Relaxed crystal structures

MnVO4 (Pnc2), relaxed in r2SCAN:
{"group": "Pnc2", "cell": {"a": 4.791, "b": 4.399, "c": 5.448}, "sites": [["Mn", "2a", 0, 0, 0.162], ["V", "2b", 0.5, 0, 0.8313], ["O", "4c", 0.1761, 0.271, 0.3989], ["O", "4c", 0.3414, 0.734, 0.6349]]}

FeMoO4 (I41md), relaxed in r2SCAN:
{"group": "I4_1md", "cell": {"a": 6.553, "c": 6.034}, "sites": [["Fe", "4a", 0, 0, 0], ["Mo", "4a", 0, 0, 0.4879], ["O", "8b", 0, 0.1963, 0.7381], ["O", "8b", 0, 0.2004, 0.2685]]}

CrMoO4 (Pnc2), relaxed in r2SCAN:
{"group": "Pnc2", "cell": {"a": 4.9, "b": 4.564, "c": 5.602}, "sites": [["Cr", "2a", 0, 0, 0.162], ["Mo", "2b", 0.5, 0, 0.8401], ["O", "4c", 0.1763, 0.2724, 0.4], ["O", "4c", 0.3352, 0.7327, 0.624]]}
